Relaxed point defects in YPd5Al2 (I4/mmm)

Each is one defect in a periodic cell, named by the atoms that it adds and removes. Nearby atoms may have rearranged, and its site needn't be the most stable one. Unless it was free, the lattice is the bulk crystal's, which may come from another functional.

One interstitial H atom (Al4HPd10Y2), relaxed in r2SCAN with the lattice free:
17
Lattice="-4.1398 4.1398 0 0.0263 8.3059 -0.0023 -2.0152 18.6837 -7.416" pbc="T T T"
Y -2.014 18.675 -7.405
Pd -4.064 24.905 -7.413
Y -6.119 26.99 -7.387
Pd -4.108 20.721 -7.296
Pd -2.023 16.606 -5.275
Pd -4.083 18.666 -5.275
Pd -1.991 20.753 -5.257
Pd -4.075 22.837 -5.257
Al -4.085 16.604 -3.761
Al -4.087 20.742 -3.785
Al -2.046 10.363 -3.695
Al -2.011 14.538 -3.694
Pd -2.044 8.282 -2.162
Pd -4.127 10.366 -2.162
Pd -2.052 12.478 -2.174
Pd -4.071 14.497 -2.174
H -1.323 11.086 -1.259
